Relaxed structures from a DFT study of the reaction MoO2Cl2 → MoO2Cl* + Cl* (dissociative adsorption) on bare monoclinic WO3(001)

They can include metastable forms and reference structures, such as a clean host or a free molecule. Learned potentials proposed many of the starting structures, and made any amorphous part.

A slab (Cl2MoO98W32), relaxed in r2SCAN+rVV10 with the first 64 atoms held:
133
Lattice="10.4162 0 0 -0.0416 10.4161 0 0 0 32.5" pbc="T T F"
O 4.424 1.112 6
O 9.318 1.441 6.007
O 9.612 6.32 6
O 4.089 6.649 6.007
W 4.149 1.048 7.661
W 9.277 1.123 7.662
O 8.126 4.812 7.746
O 2.88 4.854 7.699
W 4.048 6.331 7.662
W 9.336 6.256 7.661
O 2.897 10.02 7.746
O 8.067 10.062 7.699
O 2.665 2.281 7.782
O 5.561 5.127 7.781
O 7.852 7.489 7.782
O 0.332 10.335 7.781
O 7.856 2.3 8.171
O 0.109 2.528 8.24
O 5.28 2.561 8.194
O 0.368 5.108 8.168
O 2.628 7.508 8.171
O 5.297 7.737 8.24
O 0.051 7.769 8.194
O 5.555 10.316 8.168
W 1.564 3.659 8.407
W 6.673 3.763 8.408
W 6.751 8.867 8.407
W 1.444 8.971 8.408
O 9.296 0.739 9.964
O 3.805 1.02 9.976
O 4.067 5.947 9.964
O 8.992 6.228 9.976
O 1.916 3.687 10.095
O 6.723 4.072 10.104
O 7.103 8.895 10.095
O 1.494 9.28 10.104
W 4.215 0.994 11.665
W 9.344 1.102 11.664
O 0.459 2.131 11.727
O 5.624 2.179 11.666
O 8.207 2.538 11.728
O 0.05 4.708 11.725
W 9.402 6.202 11.665
W 4.115 6.31 11.664
O 5.646 7.339 11.727
O 0.395 7.387 11.666
O 2.979 7.746 11.728
O 5.237 9.916 11.725
O 3.039 2.491 12.233
O 5.211 4.751 12.222
O 2.626 5.152 12.223
O 8.226 7.699 12.233
O -0.018 9.959 12.222
O 7.813 10.36 12.223
W 1.601 3.622 12.293
W 6.707 3.693 12.293
O 7.883 5.107 12.284
W 6.788 8.83 12.293
W 1.478 8.902 12.293
O 2.654 10.315 12.284
O 4.554 1.029 13.857
O 9.432 1.367 13.868
O 9.741 6.237 13.857
O 4.203 6.575 13.868
O 6.734 3.253 13.976
O 1.203 3.587 13.99
O 1.5 8.462 13.976
O 6.383 8.796 13.985
W 4.146 0.977 15.548
O 3.066 4.714 15.535
W 4.224 6.132 15.549
W 9.332 6.196 15.548
O 8.243 9.93 15.54
W 9.449 0.921 15.561
O 2.722 2.127 15.612
O 8.316 4.675 15.609
O 5.734 5.088 15.615
O 7.904 7.34 15.596
O 3.085 9.871 15.593
O 0.504 10.296 15.644
O 7.968 2.101 16.116
O 5.29 2.485 16.122
O 0.489 5.125 16.107
O 2.729 7.288 16.096
O 0.06 7.7 16.127
O 5.672 10.33 16.115
O 0.143 2.446 16.196
W 6.802 3.519 16.171
W 1.539 3.624 16.163
O 5.313 7.65 16.184
W 1.583 8.721 16.18
W 6.722 8.823 16.172
O 9.401 0.553 17.745
O 3.832 0.882 17.721
O 4.191 5.762 17.74
O 9.027 6.141 17.73
O 1.997 3.642 17.855
O 6.832 3.919 17.864
O 7.156 8.788 17.855
O 1.675 9.069 17.88
W 4.222 0.89 19.402
W 9.506 0.918 19.446
O 0.531 2.079 19.382
W 4.274 6.086 19.434
W 9.4 6.128 19.415
O 8.28 2.367 19.513
O 5.631 2.07 19.576
O 0.159 4.694 19.589
O 5.674 7.247 19.61
O 0.415 7.285 19.615
O 5.347 9.88 19.605
O 3.078 7.512 19.721
O 3.107 2.32 20.016
W 1.665 3.527 20.039
O 0.163 9.911 19.998
W 6.877 3.497 20.126
O 5.35 4.689 20.083
O 2.798 4.999 20.121
O 8.047 4.978 20.124
O 8.295 7.531 20.074
O 7.982 10.23 20.06
W 1.636 8.718 20.186
W 6.859 8.764 20.159
O 2.842 10.176 20.161
O 9.628 1.469 21.624
O 1.204 3.319 21.689
O 6.91 3.113 21.773
O 1.564 8.428 21.846
O 6.519 8.716 21.813
Mo 10.043 2.265 23.1
Cl 9.481 4.454 23.261
Cl 1.548 1.47 23.956
O 8.962 1.635 24.2

A slab (Cl2MoO98W32), relaxed in r2SCAN+rVV10 with the first 64 atoms held:
133
Lattice="10.4162 0 0 -0.0416 10.4161 0 0 0 32.5" pbc="T T F"
O 4.424 1.112 6
O 9.318 1.441 6.007
O 9.612 6.32 6
O 4.089 6.649 6.007
W 4.149 1.048 7.661
W 9.277 1.123 7.662
O 8.126 4.812 7.746
O 2.88 4.854 7.699
W 4.048 6.331 7.662
W 9.336 6.256 7.661
O 2.897 10.02 7.746
O 8.067 10.062 7.699
O 2.665 2.281 7.782
O 5.561 5.127 7.781
O 7.852 7.489 7.782
O 0.332 10.335 7.781
O 7.856 2.3 8.171
O 0.109 2.528 8.24
O 5.28 2.561 8.194
O 0.368 5.108 8.168
O 2.628 7.508 8.171
O 5.297 7.737 8.24
O 0.051 7.769 8.194
O 5.555 10.316 8.168
W 1.564 3.659 8.407
W 6.673 3.763 8.408
W 6.751 8.867 8.407
W 1.444 8.971 8.408
O 9.296 0.739 9.964
O 3.805 1.02 9.976
O 4.067 5.947 9.964
O 8.992 6.228 9.976
O 1.916 3.687 10.095
O 6.723 4.072 10.104
O 7.103 8.895 10.095
O 1.494 9.28 10.104
W 4.215 0.994 11.665
W 9.344 1.102 11.664
O 0.459 2.131 11.727
O 5.624 2.179 11.666
O 8.207 2.538 11.728
O 0.05 4.708 11.725
W 9.402 6.202 11.665
W 4.115 6.31 11.664
O 5.646 7.339 11.727
O 0.395 7.387 11.666
O 2.979 7.746 11.728
O 5.237 9.916 11.725
O 3.039 2.491 12.233
O 5.211 4.751 12.222
O 2.626 5.152 12.223
O 8.226 7.699 12.233
O -0.018 9.959 12.222
O 7.813 10.36 12.223
W 1.601 3.622 12.293
W 6.707 3.693 12.293
O 7.883 5.107 12.284
W 6.788 8.83 12.293
W 1.478 8.902 12.293
O 2.654 10.315 12.284
O 4.554 1.029 13.857
O 9.432 1.367 13.868
O 9.741 6.237 13.857
O 4.203 6.575 13.868
O 6.741 3.254 13.976
O 1.2 3.59 13.99
O 1.51 8.463 13.976
O 6.383 8.797 13.985
W 9.454 0.913 15.548
W 4.153 0.989 15.549
O 3.066 4.712 15.543
W 4.232 6.124 15.548
O 8.245 9.924 15.531
O 2.714 2.119 15.589
O 8.324 4.675 15.633
O 5.743 5.085 15.615
W 9.339 6.203 15.561
O 7.912 7.342 15.602
O 3.097 9.875 15.606
O 0.507 10.292 15.627
O 7.963 2.086 16.11
O 5.287 2.493 16.109
O 0.494 5.116 16.132
O 2.741 7.29 16.11
O 0.076 7.699 16.125
O 5.674 10.335 16.115
O 0.129 2.44 16.181
W 6.816 3.514 16.177
W 1.536 3.61 16.16
O 5.322 7.648 16.184
W 1.6 8.724 16.176
W 6.722 8.829 16.173
O 9.403 0.532 17.717
O 4.223 5.755 17.716
O 3.839 0.929 17.752
O 2.004 3.541 17.845
O 9.031 6.177 17.756
O 6.837 3.866 17.879
O 7.155 8.825 17.857
O 1.68 9.111 17.871
W 9.473 0.85 19.412
W 4.204 0.908 19.44
O 0.176 4.65 19.378
W 4.283 6.082 19.409
W 9.446 6.123 19.447
O 0.458 7.317 19.48
O 0.452 2.039 19.601
O 5.679 7.276 19.571
O 5.341 9.92 19.635
O 5.59 2.112 19.654
O 8.282 2.317 19.663
O 3.107 7.54 19.713
W 1.632 3.553 20.04
O 2.781 5.02 19.993
O 8.3 7.561 20.046
O 0.125 9.899 20.025
O 3.047 2.321 20.107
O 5.351 4.727 20.089
O 8.036 4.969 20.064
O 7.979 10.244 20.117
W 6.883 3.506 20.173
W 1.643 8.696 20.151
W 6.853 8.734 20.16
O 2.812 10.188 20.168
O 10.02 5.959 21.623
O 1.175 3.704 21.697
O 6.879 3.228 21.838
O 1.526 8.357 21.803
O 6.503 8.66 21.81
Mo 0.301 5.464 23.124
Cl 2.539 5.688 23.341
Cl 9.683 3.666 23.982
O 10.21 6.634 24.195

A slab (Cl2MoO98W32), relaxed in r2SCAN+rVV10 with the first 64 atoms held:
133
Lattice="10.4162 0 0 -0.0416 10.4161 0 0 0 32.5" pbc="T T F"
O 4.424 1.112 6
O 9.318 1.441 6.007
O 9.612 6.32 6
O 4.089 6.649 6.007
W 4.149 1.048 7.661
W 9.277 1.123 7.662
O 8.126 4.812 7.746
O 2.88 4.854 7.699
W 4.048 6.331 7.662
W 9.336 6.256 7.661
O 2.897 10.02 7.746
O 8.067 10.062 7.699
O 2.665 2.281 7.782
O 5.561 5.127 7.781
O 7.852 7.489 7.782
O 0.332 10.335 7.781
O 7.856 2.3 8.171
O 0.109 2.528 8.24
O 5.28 2.561 8.194
O 0.368 5.108 8.168
O 2.628 7.508 8.171
O 5.297 7.737 8.24
O 0.051 7.769 8.194
O 5.555 10.316 8.168
W 1.564 3.659 8.407
W 6.673 3.763 8.408
W 6.751 8.867 8.407
W 1.444 8.971 8.408
O 9.296 0.739 9.964
O 3.805 1.02 9.976
O 4.067 5.947 9.964
O 8.992 6.228 9.976
O 1.916 3.687 10.095
O 6.723 4.072 10.104
O 7.103 8.895 10.095
O 1.494 9.28 10.104
W 4.215 0.994 11.665
W 9.344 1.102 11.664
O 0.459 2.131 11.727
O 5.624 2.179 11.666
O 8.207 2.538 11.728
O 0.05 4.708 11.725
W 9.402 6.202 11.665
W 4.115 6.31 11.664
O 5.646 7.339 11.727
O 0.395 7.387 11.666
O 2.979 7.746 11.728
O 5.237 9.916 11.725
O 3.039 2.491 12.233
O 5.211 4.751 12.222
O 2.626 5.152 12.223
O 8.226 7.699 12.233
O -0.018 9.959 12.222
O 7.813 10.36 12.223
W 1.601 3.622 12.293
W 6.707 3.693 12.293
O 7.883 5.107 12.284
W 6.788 8.83 12.293
W 1.478 8.902 12.293
O 2.654 10.315 12.284
O 4.554 1.029 13.857
O 9.432 1.367 13.868
O 9.741 6.237 13.857
O 4.203 6.575 13.868
O 6.733 3.244 13.974
O 1.204 3.584 13.987
O 1.507 8.461 13.98
O 6.391 8.788 13.987
W 9.461 0.916 15.548
W 4.158 0.975 15.549
O 3.072 4.711 15.545
W 4.241 6.118 15.546
O 8.254 9.92 15.541
O 2.722 2.115 15.608
O 8.325 4.657 15.59
O 5.751 5.083 15.601
W 9.343 6.172 15.563
O 7.924 7.334 15.637
O 3.1 9.868 15.589
O 0.515 10.29 15.621
O 7.962 2.081 16.109
O 5.287 2.49 16.129
O 0.503 5.117 16.114
O 2.741 7.291 16.111
O 0.081 7.698 16.142
O 5.682 10.333 16.092
O 0.131 2.439 16.18
W 6.814 3.506 16.172
W 1.548 3.603 16.173
O 5.324 7.645 16.181
W 1.596 8.714 16.159
W 6.73 8.821 16.175
O 9.42 0.553 17.711
O 4.238 5.735 17.715
O 9.048 6.072 17.747
O 3.859 0.88 17.753
O 1.995 3.554 17.852
O 6.866 3.897 17.865
O 7.119 8.844 17.867
O 1.7 9.129 17.865
O 0.483 7.306 19.303
W 4.232 0.943 19.439
W 9.458 0.879 19.406
W 4.268 6.069 19.408
W 9.469 6.145 19.442
O 0.193 4.636 19.523
O 5.646 2.089 19.556
O 8.303 2.329 19.593
O 5.673 7.249 19.64
O 3.096 7.52 19.6
O 0.477 2.004 19.672
O 5.346 9.91 19.743
O 8.305 7.569 19.945
W 1.636 8.726 20.004
O 0.134 9.859 19.959
O 3.091 2.282 20.091
O 5.372 4.694 20.072
O 2.825 4.995 20.073
O 8.069 4.965 20.122
O 8.007 10.236 20.124
W 1.623 3.546 20.153
W 6.896 3.542 20.157
W 6.84 8.742 20.175
O 2.825 10.132 20.166
O 10.042 6.282 21.56
O 1.4 8.21 21.657
O 6.875 3.158 21.8
O 1.297 3.55 21.807
O 6.612 8.618 21.843
Mo 10.337 7.261 22.977
Cl 9.842 9.481 23.246
O 1.203 6.653 23.85
Cl 8.574 6.598 24.21

A slab (Cl2MoO98W32), relaxed in r2SCAN+rVV10 with the first 64 atoms held:
133
Lattice="10.4162 0 0 -0.0416 10.4161 0 0 0 32.5" pbc="T T F"
O 4.424 1.112 6
O 9.318 1.441 6.007
O 9.612 6.32 6
O 4.089 6.649 6.007
W 4.149 1.048 7.661
W 9.276 1.123 7.662
O 8.126 4.812 7.746
O 2.88 4.854 7.699
W 4.048 6.331 7.662
W 9.336 6.256 7.661
O 2.897 10.02 7.746
O 8.067 10.062 7.699
O 2.665 2.281 7.782
O 5.56 5.126 7.781
O 7.852 7.489 7.782
O 0.332 10.335 7.781
O 7.856 2.3 8.171
O 0.109 2.528 8.24
O 5.28 2.56 8.194
O 0.368 5.108 8.168
O 2.628 7.508 8.171
O 5.297 7.736 8.24
O 0.051 7.768 8.194
O 5.555 10.316 8.168
W 1.564 3.659 8.407
W 6.672 3.763 8.408
W 6.751 8.867 8.407
W 1.444 8.971 8.408
O 9.296 0.739 9.964
O 3.805 1.02 9.976
O 4.067 5.947 9.964
O 8.992 6.228 9.976
O 1.916 3.687 10.095
O 6.723 4.072 10.104
O 7.103 8.895 10.095
O 1.494 9.28 10.104
W 4.214 0.994 11.665
W 9.344 1.102 11.664
O 0.459 2.131 11.727
O 5.624 2.179 11.666
O 8.207 2.538 11.728
O 0.05 4.708 11.725
W 9.402 6.202 11.665
W 4.115 6.31 11.664
O 5.646 7.339 11.727
O 0.395 7.387 11.666
O 2.978 7.746 11.728
O 5.237 9.916 11.725
O 3.039 2.491 12.233
O 5.211 4.751 12.222
O 2.626 5.152 12.223
O 8.226 7.699 12.233
O -0.018 9.959 12.222
O 7.813 10.36 12.223
W 1.601 3.622 12.293
W 6.707 3.694 12.293
O 7.883 5.107 12.284
W 6.788 8.83 12.293
W 1.478 8.902 12.293
O 2.654 10.315 12.284
O 4.554 1.029 13.857
O 9.432 1.367 13.868
O 9.741 6.237 13.857
O 4.203 6.575 13.868
O 6.734 3.246 13.974
O 1.204 3.583 13.988
O 1.506 8.459 13.979
O 6.391 8.787 13.987
W 9.458 0.914 15.548
W 4.159 0.973 15.549
O 3.07 4.711 15.544
W 4.236 6.119 15.547
O 8.252 9.92 15.539
O 2.723 2.115 15.61
O 8.325 4.661 15.598
O 5.747 5.084 15.604
W 9.345 6.176 15.562
O 7.923 7.334 15.633
O 3.099 9.868 15.588
O 0.512 10.291 15.616
O 7.964 2.084 16.111
O 5.289 2.489 16.126
O 0.502 5.116 16.116
O 2.742 7.294 16.116
O 0.08 7.697 16.141
O 5.683 10.331 16.097
O 0.132 2.437 16.185
W 6.812 3.508 16.172
W 1.546 3.601 16.173
O 5.324 7.645 16.185
W 1.594 8.718 16.163
W 6.73 8.818 16.178
O 9.417 0.541 17.712
O 3.861 0.879 17.748
O 4.235 5.737 17.718
O 9.045 6.085 17.752
O 1.996 3.558 17.854
O 6.858 3.896 17.866
O 7.132 8.831 17.869
O 1.685 9.14 17.862
O 0.471 7.324 19.335
W 4.237 0.928 19.433
W 9.452 0.889 19.402
W 4.256 6.087 19.409
W 9.469 6.141 19.441
O 0.203 4.656 19.529
O 0.473 2.02 19.644
O 5.638 2.092 19.564
O 8.291 2.322 19.591
O 5.676 7.251 19.64
O 3.091 7.527 19.584
O 5.356 9.907 19.717
O 8.309 7.553 19.987
W 1.624 8.739 20.038
O 0.134 9.888 20.006
O 3.092 2.284 20.089
W 1.639 3.535 20.142
O 5.367 4.705 20.084
O 2.824 4.998 20.075
O 8.069 4.959 20.107
O 8.01 10.228 20.125
W 6.876 3.551 20.157
W 6.85 8.734 20.18
O 2.833 10.142 20.164
O 10.038 6.23 21.618
O 1.472 8.227 21.68
O 6.873 3.168 21.802
O 1.291 3.539 21.797
O 6.588 8.633 21.845
Mo 0.318 6.737 23.115
Cl 2.477 6.153 23.442
Cl 9.901 8.719 23.781
O 10.014 5.737 24.237

A slab (Cl2MoO98W32), relaxed in r2SCAN+rVV10 with the first 64 atoms held:
133
Lattice="10.4162 0 0 -0.0416 10.4161 0 0 0 32.5" pbc="T T F"
O 4.424 1.112 6
O 9.318 1.441 6.007
O 9.612 6.32 6
O 4.089 6.649 6.007
W 4.149 1.048 7.661
W 9.277 1.123 7.662
O 8.126 4.812 7.746
O 2.88 4.854 7.699
W 4.048 6.331 7.662
W 9.336 6.256 7.661
O 2.897 10.02 7.746
O 8.067 10.062 7.699
O 2.665 2.281 7.782
O 5.561 5.127 7.781
O 7.852 7.489 7.782
O 0.332 10.335 7.781
O 7.856 2.3 8.171
O 0.109 2.528 8.24
O 5.28 2.561 8.194
O 0.368 5.108 8.168
O 2.628 7.508 8.171
O 5.297 7.737 8.24
O 0.051 7.769 8.194
O 5.555 10.316 8.168
W 1.564 3.659 8.407
W 6.673 3.763 8.408
W 6.751 8.867 8.407
W 1.444 8.971 8.408
O 9.296 0.739 9.964
O 3.805 1.02 9.976
O 4.067 5.947 9.964
O 8.992 6.228 9.976
O 1.916 3.687 10.095
O 6.723 4.072 10.104
O 7.103 8.895 10.095
O 1.494 9.28 10.104
W 4.215 0.994 11.665
W 9.344 1.102 11.664
O 0.459 2.131 11.727
O 5.624 2.179 11.666
O 8.207 2.538 11.728
O 0.05 4.708 11.725
W 9.402 6.202 11.665
W 4.115 6.31 11.664
O 5.646 7.339 11.727
O 0.395 7.387 11.666
O 2.979 7.746 11.728
O 5.237 9.916 11.725
O 3.039 2.491 12.233
O 5.211 4.751 12.222
O 2.626 5.152 12.223
O 8.226 7.699 12.233
O -0.018 9.959 12.222
O 7.813 10.36 12.223
W 1.601 3.622 12.293
W 6.707 3.693 12.293
O 7.883 5.107 12.284
W 6.788 8.83 12.293
W 1.478 8.902 12.293
O 2.654 10.315 12.284
O 4.554 1.029 13.857
O 9.432 1.367 13.868
O 9.741 6.237 13.857
O 4.203 6.575 13.868
O 6.741 3.258 13.974
O 1.198 3.593 13.997
O 1.501 8.464 13.973
O 6.374 8.808 13.983
W 4.149 0.989 15.549
O 3.08 4.682 15.497
W 4.221 6.126 15.546
W 9.442 0.912 15.575
O 2.701 2.102 15.586
O 8.331 4.682 15.642
O 5.743 5.104 15.602
W 9.318 6.228 15.559
O 7.879 7.334 15.551
O 3.107 9.861 15.586
O 8.251 9.918 15.556
O 0.51 10.31 15.64
O 7.952 2.102 16.098
O 5.276 2.503 16.076
W 1.529 3.633 16.087
O 0.522 5.135 16.106
O 2.705 7.266 16.068
O 0.054 7.724 16.108
O 5.683 10.341 16.131
O 0.137 2.483 16.157
W 6.803 3.526 16.161
O 5.285 7.662 16.163
W 1.599 8.73 16.155
W 6.702 8.821 16.159
O 3.871 0.93 17.724
O 4.153 5.76 17.692
O 9.068 6.202 17.721
O 9.415 0.675 17.752
O 2.044 3.581 17.823
O 7.152 8.709 17.827
O 1.73 9.101 17.844
O 6.771 3.893 17.855
W 4.286 0.816 19.403
O 0.155 4.62 19.361
W 4.152 6.067 19.397
W 9.493 6.106 19.415
W 9.301 0.869 19.521
O 0.564 2.026 19.467
O 8.257 2.408 19.513
O 0.52 7.266 19.467
O 5.317 9.788 19.512
O 5.709 7.153 19.624
O 5.647 2.018 19.692
O 3.16 7.603 19.668
W 1.676 3.39 19.757
O 0.125 9.854 19.869
O 7.852 10.193 19.882
O 3.144 2.38 20.031
O 7.998 5.017 19.985
O 2.716 5.056 19.967
W 6.834 3.574 20.134
O 5.283 4.684 20.067
O 8.374 7.567 20.076
W 6.831 8.57 20.119
W 1.595 8.767 20.112
O 2.821 10.252 20.162
O 1.204 3.608 21.608
O 9.973 5.9 21.633
O 6.933 3.291 21.796
O 1.501 8.421 21.761
O 6.51 8.672 21.775
Cl 9.567 1.266 21.886
Mo 0.409 4.847 22.705
O 1.613 5.737 23.446
Cl 9.477 4.019 24.276

A slab (Cl2MoO98W32), relaxed in r2SCAN+rVV10 with the first 64 atoms held:
133
Lattice="10.4162 0 0 -0.0416 10.4161 0 0 0 32.5" pbc="T T F"
O 4.424 1.112 6
O 9.318 1.441 6.007
O 9.612 6.32 6
O 4.089 6.649 6.007
W 4.149 1.048 7.661
W 9.277 1.123 7.662
O 8.126 4.812 7.746
O 2.88 4.854 7.699
W 4.048 6.331 7.662
W 9.336 6.256 7.661
O 2.897 10.02 7.746
O 8.067 10.062 7.699
O 2.665 2.281 7.782
O 5.561 5.127 7.781
O 7.852 7.489 7.782
O 0.332 10.335 7.781
O 7.856 2.3 8.171
O 0.109 2.528 8.24
O 5.28 2.561 8.194
O 0.368 5.108 8.168
O 2.628 7.508 8.171
O 5.297 7.737 8.24
O 0.051 7.769 8.194
O 5.555 10.316 8.168
W 1.564 3.659 8.407
W 6.673 3.763 8.408
W 6.751 8.867 8.407
W 1.444 8.971 8.408
O 9.296 0.739 9.964
O 3.805 1.02 9.976
O 4.067 5.947 9.964
O 8.992 6.228 9.976
O 1.916 3.687 10.095
O 6.723 4.072 10.104
O 7.103 8.895 10.095
O 1.494 9.28 10.104
W 4.215 0.994 11.665
W 9.344 1.102 11.664
O 0.459 2.131 11.727
O 5.624 2.179 11.666
O 8.207 2.538 11.728
O 0.05 4.708 11.725
W 9.402 6.202 11.665
W 4.115 6.31 11.664
O 5.646 7.339 11.727
O 0.395 7.387 11.666
O 2.979 7.746 11.728
O 5.237 9.916 11.725
O 3.039 2.491 12.233
O 5.211 4.751 12.222
O 2.626 5.152 12.223
O 8.226 7.699 12.233
O -0.018 9.959 12.222
O 7.813 10.36 12.223
W 1.601 3.622 12.293
W 6.707 3.693 12.293
O 7.883 5.107 12.284
W 6.788 8.83 12.293
W 1.478 8.902 12.293
O 2.654 10.315 12.284
O 4.554 1.029 13.857
O 9.432 1.367 13.868
O 9.741 6.237 13.857
O 4.203 6.575 13.868
O 6.748 3.249 13.971
O 1.188 3.604 13.994
O 1.512 8.458 13.972
O 6.374 8.812 13.982
W 4.142 1.006 15.547
O 3.078 4.686 15.498
W 4.243 6.117 15.543
W 9.46 0.904 15.574
O 2.694 2.113 15.559
O 8.337 4.685 15.64
O 5.756 5.094 15.575
W 9.318 6.24 15.559
O 7.879 7.343 15.567
O 3.107 9.867 15.598
O 8.248 9.919 15.57
O 0.516 10.298 15.629
O 7.958 2.092 16.102
O 5.279 2.506 16.081
W 1.526 3.643 16.078
O 0.51 5.137 16.116
O 2.718 7.254 16.086
O 0.062 7.72 16.102
O 5.667 10.348 16.133
O 0.139 2.479 16.151
W 6.825 3.517 16.153
O 5.286 7.66 16.153
W 1.62 8.715 16.158
W 6.692 8.838 16.164
O 9.453 0.646 17.748
O 3.815 0.978 17.727
O 4.229 5.713 17.689
O 9.046 6.232 17.743
O 2.042 3.586 17.81
O 6.815 3.9 17.844
O 7.089 8.744 17.845
O 1.736 9.078 17.847
W 4.167 0.994 19.421
O 0.151 4.629 19.372
W 4.247 5.961 19.405
W 9.424 0.728 19.531
O 0.597 2 19.472
O 8.346 2.385 19.506
W 9.371 6.268 19.46
O 0.526 7.242 19.485
O 5.675 2.031 19.594
W 1.529 3.502 19.722
O 5.692 7.186 19.677
O 3.193 7.561 19.692
O 5.246 9.876 19.661
O 0.136 9.768 19.847
O 7.858 10.209 19.888
O 3.13 2.419 20.033
O 5.35 4.645 20.025
O 8.029 5.015 20.004
O 2.748 5.052 19.962
O 8.314 7.646 20.011
W 6.977 3.464 20.087
W 1.729 8.669 20.116
W 6.661 8.723 20.14
O 2.78 10.245 20.131
O 1.172 3.65 21.618
O 9.943 5.947 21.62
O 6.989 3.178 21.753
O 1.584 8.376 21.772
O 6.5 8.732 21.82
Cl 9.613 1.226 21.88
Mo 0.359 4.88 22.704
O 1.545 5.759 23.486
Cl 9.392 4.023 24.226

A slab (Cl2MoO98W32), relaxed in r2SCAN+rVV10 with the first 64 atoms held:
133
Lattice="10.4162 0 0 -0.0416 10.4161 0 0 0 32.5" pbc="T T F"
O 4.424 1.112 6
O 9.318 1.441 6.007
O 9.612 6.32 6
O 4.089 6.649 6.007
W 4.149 1.048 7.661
W 9.276 1.123 7.662
O 8.126 4.812 7.746
O 2.88 4.854 7.699
W 4.048 6.331 7.662
W 9.336 6.256 7.661
O 2.897 10.02 7.746
O 8.067 10.062 7.699
O 2.665 2.281 7.782
O 5.56 5.126 7.781
O 7.852 7.489 7.782
O 0.332 10.335 7.781
O 7.856 2.3 8.171
O 0.109 2.528 8.24
O 5.28 2.56 8.194
O 0.368 5.108 8.168
O 2.628 7.508 8.171
O 5.297 7.736 8.24
O 0.051 7.768 8.194
O 5.555 10.316 8.168
W 1.564 3.659 8.407
W 6.672 3.763 8.408
W 6.751 8.867 8.407
W 1.444 8.971 8.408
O 9.296 0.739 9.964
O 3.805 1.02 9.976
O 4.067 5.947 9.964
O 8.992 6.228 9.976
O 1.916 3.687 10.095
O 6.723 4.072 10.104
O 7.103 8.895 10.095
O 1.494 9.28 10.104
W 4.214 0.994 11.665
W 9.344 1.102 11.664
O 0.459 2.131 11.727
O 5.624 2.179 11.666
O 8.207 2.538 11.728
O 0.05 4.708 11.725
W 9.402 6.202 11.665
W 4.115 6.31 11.664
O 5.646 7.339 11.727
O 0.395 7.387 11.666
O 2.978 7.746 11.728
O 5.237 9.916 11.725
O 3.039 2.491 12.233
O 5.211 4.751 12.222
O 2.626 5.152 12.223
O 8.226 7.699 12.233
O -0.018 9.959 12.222
O 7.813 10.36 12.223
W 1.601 3.622 12.293
W 6.707 3.694 12.293
O 7.883 5.107 12.284
W 6.788 8.83 12.293
W 1.478 8.902 12.293
O 2.654 10.315 12.284
O 4.554 1.029 13.857
O 9.432 1.367 13.868
O 9.741 6.237 13.857
O 4.203 6.575 13.868
O 6.744 3.252 13.973
O 1.192 3.609 13.994
O 1.514 8.465 13.974
O 6.366 8.816 13.982
O 3.071 4.695 15.513
W 4.24 6.117 15.542
W 9.313 6.241 15.545
O 7.871 7.34 15.546
O 8.237 9.921 15.548
W 9.453 0.906 15.575
W 4.143 1.02 15.556
O 2.699 2.128 15.558
O 8.338 4.682 15.625
O 5.755 5.095 15.575
O 3.098 9.886 15.646
O 0.508 10.293 15.647
O 7.955 2.097 16.101
O 5.285 2.513 16.101
W 1.522 3.642 16.108
O 0.492 5.135 16.14
O 2.715 7.258 16.067
O 0.049 7.713 16.083
O 0.137 2.472 16.154
W 6.83 3.528 16.159
O 5.284 7.664 16.151
W 1.61 8.71 16.159
W 6.69 8.842 16.154
O 5.659 10.351 16.151
O 9.411 0.637 17.734
O 4.237 5.738 17.688
O 8.984 6.252 17.727
O 3.798 1.051 17.766
O 2.035 3.57 17.825
O 6.863 3.952 17.844
O 7.123 8.734 17.829
O 1.684 8.979 17.866
O 0.595 1.983 19.382
W 4.235 5.956 19.405
W 9.286 6.27 19.429
W 9.436 0.721 19.519
W 4.202 0.986 19.455
O 5.682 2.089 19.494
O 8.364 2.418 19.509
O 0.044 4.623 19.506
O 5.239 9.87 19.525
O 5.672 7.213 19.644
O 0.459 7.139 19.699
W 1.433 3.527 19.774
O 3.151 7.521 19.758
O 0.088 9.713 19.807
O 2.728 5.011 19.88
O 7.83 10.246 19.88
O 5.365 4.671 20.025
O 8.298 7.67 20.038
O 2.721 10.217 20.008
W 6.978 3.452 20.084
O 8.05 5.057 20.148
W 1.708 8.667 20.146
W 6.651 8.742 20.101
O 3.137 2.392 20.196
O 1.396 3.448 21.598
O 6.929 3.095 21.73
Cl 9.679 1.203 21.846
O 1.604 8.515 21.822
O 6.423 8.787 21.771
Cl 4.584 0.908 22.181
Mo 3.009 2.662 22.411
O 3.948 3.998 22.783
O 2.352 2.118 23.851
